Relaxed crystal structures

PbThCl6 (P-31c), relaxed in r2SCAN+rVV10:
{"group": "P-31c", "cell": {"a": 6.686, "c": 12.859}, "sites": [["Pb", "2b", 0, 0, 0], ["Th", "2c", "1/3", "2/3", 0.25], ["Cl", "12i", -0.0051, 0.3486, 0.1292]]}

Pb7EuTh8Cl48 (P-3), relaxed in r2SCAN+rVV10:
{"group": "P-3", "cell": {"a": 13.369, "c": 12.859}, "sites": [["Eu", "1a", 0, 0, 0], ["Pb", "1b", 0, 0, 0.5], ["Pb", "3e", 0.5, 0, 0], ["Pb", "3f", 0.5, 0, 0.5], ["Th", "6g", 0.1666, 0.3331, 0.25], ["Th", "2d", "1/3", "2/3", 0.7501], ["Cl", "6g", -0.0012, 0.173, 0.1288], ["Cl", "6g", 0.4972, 0.1742, 0.1292], ["Cl", "6g", -0.003, 0.6738, 0.1295], ["Cl", "6g", 0.4977, 0.6747, 0.1289], ["Cl", "6g", 0.1745, -0.0027, 0.6289], ["Cl", "6g", 0.6741, -0.0028, 0.6296], ["Cl", "6g", 0.1744, 0.4975, 0.6292], ["Cl", "6g", 0.6743, 0.4974, 0.6293]]}

NaPb6GdTh8Cl48 (P-3), relaxed in r2SCAN+rVV10:
{"group": "P-3", "cell": {"a": 13.322, "c": 12.773}, "sites": [["Gd", "1a", 0, 0, 0], ["Na", "1b", 0, 0, 0.5], ["Pb", "3e", 0.5, 0, 0], ["Pb", "3f", 0.5, 0, 0.5], ["Th", "6g", 0.166, 0.3278, 0.2539], ["Th", "2d", "1/3", "2/3", 0.7504], ["Cl", "6g", -0.0018, 0.1638, 0.1205], ["Cl", "6g", 0.4959, 0.175, 0.128], ["Cl", "6g", -0.0049, 0.6733, 0.1306], ["Cl", "6g", 0.5046, 0.6794, 0.1283], ["Cl", "6g", 0.1694, 0, 0.6269], ["Cl", "6g", 0.67, -0.007, 0.6342], ["Cl", "6g", 0.1746, 0.4964, 0.6287], ["Cl", "6g", 0.6758, 0.4979, 0.629]]}

Pb7GdTh8Cl48 (P-3), relaxed in r2SCAN+rVV10:
{"group": "P-3", "cell": {"a": 13.358, "c": 12.844}, "sites": [["Gd", "1a", 0, 0, 0], ["Pb", "1b", 0, 0, 0.5], ["Pb", "3e", 0.5, 0, 0], ["Pb", "3f", 0.5, 0, 0.5], ["Th", "6g", 0.1675, 0.3323, 0.2496], ["Th", "2d", "1/3", "2/3", 0.7498], ["Cl", "6g", -0.0001, 0.1667, 0.123], ["Cl", "6g", 0.4962, 0.1733, 0.1302], ["Cl", "6g", -0.0051, 0.6733, 0.1292], ["Cl", "6g", 0.5001, 0.6778, 0.1267], ["Cl", "6g", 0.1726, -0.0049, 0.6302], ["Cl", "6g", 0.675, -0.0028, 0.6317], ["Cl", "6g", 0.175, 0.4973, 0.6281], ["Cl", "6g", 0.6737, 0.4976, 0.631]]}

Pb7GdTh8SeCl47 (P1), relaxed in r2SCAN+rVV10:
{"group": "P1", "cell": {"a": 14.257, "b": 12.971, "c": 12.573, "alpha": 86.42, "beta": 92.65, "gamma": 129.28}, "sites": [["Gd", "1a", 0.0278, 0.0667, -0.0165], ["Pb", "1a", -0.0334, -0.0802, 0.5108], ["Pb", "1a", 0.5272, 0.0572, -0.0321], ["Pb", "1a", -0.0333, 0.4103, 0.0433], ["Pb", "1a", 0.4727, 0.4406, 0.0355], ["Pb", "1a", 0.4703, -0.0783, 0.5176], ["Pb", "1a", 0.024, 0.5726, 0.4854], ["Pb", "1a", 0.5259, 0.5741, 0.483], ["Th", "1a", 0.0996, 0.2873, 0.2828], ["Th", "1a", 0.7247, 0.8844, 0.2191], ["Th", "1a", 0.2191, 0.8746, 0.2226], ["Th", "1a", 0.7766, 0.6205, 0.7815], ["Th", "1a", 0.3868, 0.2015, 0.721], ["Th", "1a", 0.8964, 0.2048, 0.716], ["Th", "1a", 0.2763, 0.6176, 0.7766], ["Th", "1a", 0.6032, 0.2886, 0.286], ["Se", "1a", 0.9196, 0.1478, 0.1153], ["Cl", "1a", 0.8463, 0.8397, 0.0949], ["Cl", "1a", 0.121, -0.0535, 0.0803], ["Cl", "1a", -0.0283, 0.8725, 0.8401], ["Cl", "1a", 0.2457, 0.2094, 0.8691], ["Cl", "1a", 0.8369, 0.0056, 0.8612], ["Cl", "1a", 0.4181, 0.1476, 0.1291], ["Cl", "1a", 0.7145, 0.2524, 0.1357], ["Cl", "1a", 0.6752, 0.4885, 0.1404], ["Cl", "1a", 0.4711, 0.8725, 0.8182], ["Cl", "1a", 0.1386, 0.6342, 0.8954], ["Cl", "1a", 0.3748, 0.565, 0.9297], ["Cl", "1a", 1.0249, 0.6279, 0.1715], ["Cl", "1a", 0.2133, 0.2578, 0.1205], ["Cl", "1a", 0.6092, -0.0838, 0.066], ["Cl", "1a", 0.0827, 0.3345, 0.8731], ["Cl", "1a", 0.6448, 0.6534, 0.8982], ["Cl", "1a", 0.3162, 1.0016, 0.864], ["Cl", "1a", 0.5253, 0.6216, 0.181], ["Cl", "1a", 0.343, 0.8407, 0.0967], ["Cl", "1a", 0.1838, 0.4978, 0.1442], ["Cl", "1a", 0.5667, 0.3439, 0.8786], ["Cl", "1a", 0.7799, 0.2256, 0.871], ["Cl", "1a", 0.8658, 0.5465, 0.9221], ["Cl", "1a", 0.2004, 1.014, 0.608], ["Cl", "1a", 0.0176, 0.1299, 0.6348], ["Cl", "1a", 0.7408, 0.7664, 0.639], ["Cl", "1a", 0.8778, 0.0561, 0.385], ["Cl", "1a", 1.0619, 0.8137, 0.3764], ["Cl", "1a", 0.1513, 0.1313, 0.3708], ["Cl", "1a", 0.7, 1.0078, 0.6173], ["Cl", "1a", -0.0633, 0.6828, 0.6301], ["Cl", "1a", 0.3443, 0.3629, 0.6276], ["Cl", "1a", 0.3799, 0.0513, 0.3823], ["Cl", "1a", 0.9803, 0.3701, 0.356], ["Cl", "1a", 0.7625, 0.7367, 0.3589], ["Cl", "1a", 0.117, 0.4404, 0.6184], ["Cl", "1a", 0.4357, 0.6801, 0.6232], ["Cl", "1a", 0.236, 0.762, 0.6375], ["Cl", "1a", 0.7945, 0.4862, 0.3914], ["Cl", "1a", 0.4798, 0.3637, 0.3629], ["Cl", "1a", 0.6596, 0.1458, 0.3922], ["Cl", "1a", 0.6157, 0.4408, 0.6246], ["Cl", "1a", 0.5106, 0.128, 0.6441], ["Cl", "1a", 0.8414, 0.3541, 0.6201], ["Cl", "1a", 0.2961, 0.4794, 0.3918], ["Cl", "1a", 0.5628, 0.8204, 0.3715], ["Cl", "1a", 0.2588, 0.7312, 0.3611]]}

PbThCl6 (P-1), no spin, relaxed in r2SCAN+rVV10:
{"group": "P-1", "cell": {"a": 7.137, "b": 10.135, "c": 12.618, "alpha": 87.29, "beta": 87.28, "gamma": 83.68}, "sites": [["Pb", "2i", 0.2284, 0.1758, 0.0173], ["Pb", "2i", 0.2516, 0.3106, 0.4672], ["Th", "2i", 0.3179, 0.8705, 0.2771], ["Th", "2i", 0.3311, 0.5423, 0.783], ["Cl", "2i", 0.0591, 0.9291, 0.126], ["Cl", "2i", 0.0655, 0.8172, 0.4286], ["Cl", "2i", 0.0697, 0.5118, 0.6335], ["Cl", "2i", 0.0778, 0.3942, 0.8857], ["Cl", "2i", 0.1428, 0.7381, 0.8882], ["Cl", "2i", 0.1763, 0.1243, 0.3206], ["Cl", "2i", 0.3484, 0.3811, 0.1409], ["Cl", "2i", 0.3898, 0.7411, 0.639], ["Cl", "2i", 0.3943, 0.0955, 0.6017], ["Cl", "2i", 0.4411, 0.5994, 0.3729], ["Cl", "2i", 0.4575, 0.693, 0.1188], ["Cl", "2i", 0.4615, 0.986, 0.8624]]}

Pb7LaGdTh7Cl48 (P3), relaxed in r2SCAN+rVV10:
{"group": "P3", "cell": {"a": 13.349, "c": 12.843}, "sites": [["La", "1a", 0, 0, -0.0002], ["Pb", "1a", 0, 0, 0.4999], ["Pb", "3d", 0.5019, 0.0084, 0.0052], ["Pb", "3d", 0.5059, 0.0076, 0.4946], ["Gd", "1c", "2/3", "1/3", 0.2497], ["Th", "1b", "1/3", "2/3", 0.7507], ["Th", "3d", 0.1691, 0.3359, 0.2517], ["Th", "3d", 0.8308, 0.6643, 0.7479], ["Cl", "3d", -0.0029, 0.1686, 0.127], ["Cl", "3d", 0.0032, 0.8314, 0.8723], ["Cl", "3d", 0.4968, 0.1743, 0.1306], ["Cl", "3d", 0.5018, 0.8285, 0.8714], ["Cl", "3d", -0.0015, 0.679, 0.1269], ["Cl", "3d", 0.0013, 0.3222, 0.8731], ["Cl", "3d", 0.499, 0.6747, 0.129], ["Cl", "3d", 0.5018, 0.3228, 0.8709], ["Cl", "3d", 0.1731, -0.0041, 0.6305], ["Cl", "3d", 0.8271, 0.0032, 0.3694], ["Cl", "3d", 0.6763, -0.0019, 0.629], ["Cl", "3d", 0.3228, 0.003, 0.3702], ["Cl", "3d", 0.1717, 0.499, 0.6296], ["Cl", "3d", 0.8262, 0.5023, 0.3691], ["Cl", "3d", 0.6742, 0.4944, 0.6295], ["Cl", "3d", 0.3272, 0.5048, 0.3702]]}

Pb7GdTh7CmCl48 (P3), relaxed in r2SCAN+rVV10:
{"group": "P3", "cell": {"a": 13.338, "c": 12.8}, "sites": [["Gd", "1a", 0, 0, -0.0004], ["Pb", "1a", 0, 0, 0.5005], ["Pb", "3d", 0.5013, 0.0071, 0.0048], ["Pb", "3d", 0.5051, 0.0063, 0.4955], ["Cm", "1c", "2/3", "1/3", 0.2507], ["Th", "1b", "1/3", "2/3", 0.7503], ["Th", "3d", 0.1679, 0.3329, 0.2497], ["Th", "3d", 0.8313, 0.6666, 0.7502], ["Cl", "3d", -0.0005, 0.1636, 0.1209], ["Cl", "3d", 0.0006, 0.8362, 0.8781], ["Cl", "3d", 0.4937, 0.1715, 0.1307], ["Cl", "3d", 0.503, 0.8287, 0.8702], ["Cl", "3d", -0.0047, 0.6763, 0.1284], ["Cl", "3d", 0.0046, 0.3247, 0.8722], ["Cl", "3d", 0.5007, 0.678, 0.1265], ["Cl", "3d", 0.5001, 0.3202, 0.8738], ["Cl", "3d", 0.1724, -0.0055, 0.6312], ["Cl", "3d", 0.8288, 0.0047, 0.3688], ["Cl", "3d", 0.6767, -0.0016, 0.631], ["Cl", "3d", 0.323, 0.003, 0.3685], ["Cl", "3d", 0.1737, 0.4982, 0.6281], ["Cl", "3d", 0.8266, 0.5046, 0.3731], ["Cl", "3d", 0.6738, 0.4961, 0.6323], ["Cl", "3d", 0.326, 0.5024, 0.3683]]}

Pb7LaGdTh7Cl48 (P1), relaxed in r2SCAN+rVV10:
{"group": "P1", "cell": {"a": 13.353, "b": 13.351, "c": 12.841, "alpha": 90.03, "beta": 89.99, "gamma": 120.02}, "sites": [["La", "1a", 0.0009, 0.0077, 0.004], ["Pb", "1a", 0.0065, 0.0082, 0.4948], ["Pb", "1a", 0.5003, 0.0003, 0], ["Pb", "1a", 0.0065, 0.4979, 0.0055], ["Pb", "1a", 0.4908, 0.4929, 0.0062], ["Pb", "1a", 0.4994, -0.0001, 0.4999], ["Pb", "1a", 0.0021, 0.4951, 0.4952], ["Pb", "1a", 0.4931, 0.4986, 0.4956], ["Gd", "1a", 0.1697, 0.3373, 0.2538], ["Th", "1a", 0.6647, 0.8333, 0.2517], ["Th", "1a", 0.1664, 0.8311, 0.2516], ["Th", "1a", 0.831, 0.6654, 0.7496], ["Th", "1a", 0.3362, 0.1667, 0.7479], ["Th", "1a", 0.8333, 0.1691, 0.7477], ["Th", "1a", 0.3334, 0.6666, 0.7507], ["Th", "1a", 0.6665, 0.3331, 0.25], ["Cl", "1a", 0.9985, 0.1711, 0.1307], ["Cl", "1a", 0.8313, 0.8289, 0.1274], ["Cl", "1a", 0.1728, 0.001, 0.1249], ["Cl", "1a", 0.0003, 0.8351, 0.8764], ["Cl", "1a", 0.1703, 0.1728, 0.8715], ["Cl", "1a", 0.827, 0.9976, 0.873], ["Cl", "1a", 0.4957, 0.1728, 0.1296], ["Cl", "1a", 0.8233, 0.3202, 0.1283], ["Cl", "1a", 0.6755, 0.503, 0.1307], ["Cl", "1a", 0.5047, 0.827, 0.8705], ["Cl", "1a", 0.1756, 0.6781, 0.8727], ["Cl", "1a", 0.3205, 0.4955, 0.8705], ["Cl", "1a", 0.9977, 0.6742, 0.1298], ["Cl", "1a", 0.3216, 0.321, 0.1294], ["Cl", "1a", 0.6783, 0.0023, 0.128], ["Cl", "1a", 0.0023, 0.3211, 0.8722], ["Cl", "1a", 0.6735, 0.6743, 0.8731], ["Cl", "1a", 0.322, 0.9971, 0.8709], ["Cl", "1a", 0.4989, 0.6784, 0.1275], ["Cl", "1a", 0.3251, 0.824, 0.1283], ["Cl", "1a", 0.1766, 0.5011, 0.1307], ["Cl", "1a", 0.5002, 0.3228, 0.8733], ["Cl", "1a", 0.6754, 0.1775, 0.8711], ["Cl", "1a", 0.8276, 0.5022, 0.8733], ["Cl", "1a", 0.1759, 0.998, 0.6286], ["Cl", "1a", 0.0038, 0.1789, 0.6307], ["Cl", "1a", 0.8277, 0.8292, 0.6314], ["Cl", "1a", 0.824, 0.0029, 0.3706], ["Cl", "1a", 0.9972, 0.8241, 0.3692], ["Cl", "1a", 0.1762, 0.174, 0.3685], ["Cl", "1a", 0.6742, 0.9967, 0.6301], ["Cl", "1a", 0.0014, 0.6751, 0.6323], ["Cl", "1a", 0.3209, 0.3245, 0.6313], ["Cl", "1a", 0.3259, 0.0036, 0.3691], ["Cl", "1a", 0.9981, 0.3237, 0.3701], ["Cl", "1a", 0.6772, 0.6744, 0.3693], ["Cl", "1a", 0.1746, 0.4965, 0.6306], ["Cl", "1a", 0.5022, 0.6774, 0.6286], ["Cl", "1a", 0.323, 0.8265, 0.6303], ["Cl", "1a", 0.8266, 0.5024, 0.3704], ["Cl", "1a", 0.4974, 0.3209, 0.3721], ["Cl", "1a", 0.6759, 0.1726, 0.3706], ["Cl", "1a", 0.672, 0.4979, 0.6301], ["Cl", "1a", 0.5065, 0.1793, 0.6293], ["Cl", "1a", 0.822, 0.3264, 0.6285], ["Cl", "1a", 0.3276, 0.5053, 0.3702], ["Cl", "1a", 0.4954, 0.8228, 0.3706], ["Cl", "1a", 0.1811, 0.6769, 0.3722]]}

Pb7LaGdTh7Cl48 (P1), relaxed in r2SCAN+rVV10:
{"group": "P1", "cell": {"a": 14.287, "b": 13.017, "c": 12.555, "alpha": 86.37, "beta": 92.92, "gamma": 129.35}, "sites": [["La", "1a", 0.0343, 0.0748, -0.0254], ["Pb", "1a", -0.0271, -0.0711, 0.5095], ["Pb", "1a", 0.5276, 0.061, -0.032], ["Pb", "1a", -0.0258, 0.4353, 0.0468], ["Pb", "1a", 0.4727, 0.4396, 0.0379], ["Pb", "1a", 0.4702, -0.079, 0.517], ["Pb", "1a", 0.0219, 0.5643, 0.4793], ["Pb", "1a", 0.5126, 0.5654, 0.4785], ["Gd", "1a", 0.1021, 0.2917, 0.2856], ["Th", "1a", 0.7243, 0.8817, 0.2261], ["Th", "1a", 0.2228, 0.8807, 0.2245], ["Th", "1a", 0.7751, 0.6198, 0.7764], ["Th", "1a", 0.3916, 0.2026, 0.7171], ["Th", "1a", 0.8907, 0.203, 0.7188], ["Th", "1a", 0.2771, 0.6183, 0.7775], ["Th", "1a", 0.6045, 0.2908, 0.286], ["Cl", "1a", 0.9228, 0.1464, 0.1238], ["Cl", "1a", 0.8497, 0.8462, 0.1005], ["Cl", "1a", 0.1231, -0.058, 0.0742], ["Cl", "1a", -0.0284, 0.8749, 0.8313], ["Cl", "1a", 0.2637, 0.2231, 0.8687], ["Cl", "1a", 0.8231, 0.0027, 0.8668], ["Cl", "1a", 0.4188, 0.1497, 0.1287], ["Cl", "1a", 0.7156, 0.2572, 0.136], ["Cl", "1a", 0.6771, 0.4916, 0.1413], ["Cl", "1a", 0.4721, 0.8703, 0.8247], ["Cl", "1a", 0.1378, 0.6362, 0.8949], ["Cl", "1a", 0.3739, 0.5612, 0.9285], ["Cl", "1a", 0.0225, 0.6308, 0.1754], ["Cl", "1a", 0.2126, 0.2592, 0.1254], ["Cl", "1a", 0.621, -0.0657, 0.0767], ["Cl", "1a", 0.0781, 0.3298, 0.8778], ["Cl", "1a", 0.6467, 0.6507, 0.901], ["Cl", "1a", 0.3183, 0.0029, 0.8619], ["Cl", "1a", 0.5257, 0.6264, 0.1798], ["Cl", "1a", 0.3433, 0.8434, 0.0975], ["Cl", "1a", 0.1762, 0.4903, 0.1402], ["Cl", "1a", 0.5709, 0.3443, 0.8763], ["Cl", "1a", 0.7798, 0.2327, 0.8709], ["Cl", "1a", 0.8694, 0.558, 0.9253], ["Cl", "1a", 0.2006, 0.0106, 0.6095], ["Cl", "1a", 0.0128, 0.1256, 0.6466], ["Cl", "1a", 0.7364, 0.7617, 0.6383], ["Cl", "1a", 0.8786, 0.0599, 0.3826], ["Cl", "1a", 0.0639, 0.8176, 0.3754], ["Cl", "1a", 0.1498, 0.1368, 0.3759], ["Cl", "1a", 0.6979, 0.0053, 0.6167], ["Cl", "1a", -0.0651, 0.6792, 0.629], ["Cl", "1a", 0.3393, 0.3543, 0.6211], ["Cl", "1a", 0.3814, 0.0553, 0.3844], ["Cl", "1a", 0.9792, 0.3698, 0.3518], ["Cl", "1a", 0.7614, 0.7362, 0.3617], ["Cl", "1a", 0.114, 0.4373, 0.6228], ["Cl", "1a", 0.4345, 0.6773, 0.6262], ["Cl", "1a", 0.2384, 0.7613, 0.6381], ["Cl", "1a", 0.7955, 0.4886, 0.3918], ["Cl", "1a", 0.4774, 0.364, 0.3557], ["Cl", "1a", 0.6576, 0.1445, 0.3907], ["Cl", "1a", 0.6137, 0.437, 0.6201], ["Cl", "1a", 0.5142, 0.1258, 0.6458], ["Cl", "1a", 0.839, 0.351, 0.6157], ["Cl", "1a", 0.2931, 0.4831, 0.3902], ["Cl", "1a", 0.5616, 0.8191, 0.3742], ["Cl", "1a", 0.2608, 0.7348, 0.3597]]}

LiPb4GdTh6Cl36 (P-3), relaxed in r2SCAN+rVV10:
{"group": "P-3", "cell": {"a": 11.501, "c": 12.643}, "sites": [["Gd", "1a", 0, 0, 0], ["Li", "1b", 0, 0, 0.5], ["Pb", "2d", "1/3", "2/3", 0.001], ["Pb", "2d", "1/3", "2/3", 0.4921], ["Th", "6g", 0.3264, 0.3208, 0.2569], ["Cl", "6g", 0.1062, 0.2202, 0.121], ["Cl", "6g", 0.4612, 0.9034, 0.1286], ["Cl", "6g", 0.776, 0.5696, 0.1324], ["Cl", "6g", 0.1089, 0.8945, 0.6198], ["Cl", "6g", 0.4511, 0.5498, 0.6258], ["Cl", "6g", 0.773, 0.2043, 0.636]]}

LiPb4GdTh6Cl36 (P3), relaxed in r2SCAN+rVV10:
{"group": "P3", "cell": {"a": 11.483, "c": 12.668}, "sites": [["Gd", "1a", 0, 0, 0.0005], ["Li", "1b", "1/3", "2/3", 0.001], ["Pb", "1c", "2/3", "1/3", -0.0002], ["Pb", "1a", 0, 0, 0.4998], ["Pb", "1b", "1/3", "2/3", 0.4939], ["Pb", "1c", "2/3", "1/3", 0.5087], ["Th", "3d", 0.337, 0.3416, 0.245], ["Th", "3d", 0.6545, 0.6687, 0.7567], ["Cl", "3d", 0.1059, 0.2197, 0.1216], ["Cl", "3d", 0.8877, 0.7789, 0.8791], ["Cl", "3d", 0.4476, 0.8833, 0.1199], ["Cl", "3d", 0.2241, 0.4515, 0.8826], ["Cl", "3d", 0.7797, 0.5705, 0.1284], ["Cl", "3d", 0.5583, 0.0988, 0.8714], ["Cl", "3d", 0.1107, 0.8752, 0.6348], ["Cl", "3d", 0.881, 0.1137, 0.3679], ["Cl", "3d", 0.4432, 0.5436, 0.627], ["Cl", "3d", 0.5532, 0.4536, 0.3703], ["Cl", "3d", 0.7894, 0.2185, 0.6362], ["Cl", "3d", 0.2229, 0.7957, 0.3682]]}

LiPb4GdTh6Cl36 (P1), relaxed in r2SCAN+rVV10:
{"group": "P1", "cell": {"a": 11.498, "b": 11.517, "c": 12.699, "alpha": 89.71, "beta": 90.33, "gamma": 119.8}, "sites": [["Gd", "1a", 0.0019, 0.0007, -0.0016], ["Li", "1a", 0.3453, 0.0101, 0.2568], ["Pb", "1a", 0.3306, 0.6731, 0], ["Pb", "1a", 0.6669, 0.3268, 0.9897], ["Pb", "1a", 0.3378, 0.6731, 0.4986], ["Pb", "1a", 0.6658, 0.3349, 0.5117], ["Th", "1a", 0.3274, 0.332, 0.2567], ["Th", "1a", 0.6911, 0.0055, 0.2585], ["Th", "1a", 0.9807, 0.6597, 0.253], ["Th", "1a", 0.6732, 0.6808, 0.7428], ["Th", "1a", 0.316, 0.9938, 0.7408], ["Th", "1a", 0.0098, 0.3293, 0.7438], ["Cl", "1a", 0.1052, 0.2168, 0.1235], ["Cl", "1a", 0.7797, 0.8837, 0.1172], ["Cl", "1a", 0.1145, 0.8892, 0.1219], ["Cl", "1a", 0.895, 0.7824, 0.8783], ["Cl", "1a", 0.2229, 0.1159, 0.8819], ["Cl", "1a", 0.8886, 0.11, 0.8816], ["Cl", "1a", 0.4592, 0.9126, 0.1375], ["Cl", "1a", 0.0951, 0.5525, 0.1282], ["Cl", "1a", 0.443, 0.5419, 0.1243], ["Cl", "1a", 0.5343, 0.0875, 0.8714], ["Cl", "1a", 0.9019, 0.4442, 0.8705], ["Cl", "1a", 0.5584, 0.4587, 0.8688], ["Cl", "1a", 0.7713, 0.5637, 0.1212], ["Cl", "1a", 0.4294, 0.2089, 0.1344], ["Cl", "1a", 0.7916, 0.2216, 0.1324], ["Cl", "1a", 0.2247, 0.4383, 0.8751], ["Cl", "1a", 0.5672, 0.7895, 0.8711], ["Cl", "1a", 0.2023, 0.7751, 0.8665], ["Cl", "1a", 0.1118, 0.8887, 0.6182], ["Cl", "1a", 0.1138, 0.2227, 0.6291], ["Cl", "1a", 0.7732, 0.8878, 0.6239], ["Cl", "1a", 0.8945, 0.1126, 0.3809], ["Cl", "1a", 0.8876, 0.776, 0.3686], ["Cl", "1a", 0.2373, 0.1086, 0.3651], ["Cl", "1a", 0.4468, 0.55, 0.6268], ["Cl", "1a", 0.4533, 0.9062, 0.6268], ["Cl", "1a", 0.1013, 0.5523, 0.6268], ["Cl", "1a", 0.5523, 0.4528, 0.3707], ["Cl", "1a", 0.55, 0.0945, 0.3717], ["Cl", "1a", 0.8979, 0.4442, 0.3755], ["Cl", "1a", 0.7753, 0.2093, 0.638], ["Cl", "1a", 0.7926, 0.568, 0.6329], ["Cl", "1a", 0.4321, 0.2293, 0.6371], ["Cl", "1a", 0.2225, 0.7926, 0.3552], ["Cl", "1a", 0.2065, 0.4336, 0.3715], ["Cl", "1a", 0.5659, 0.7716, 0.3626]]}
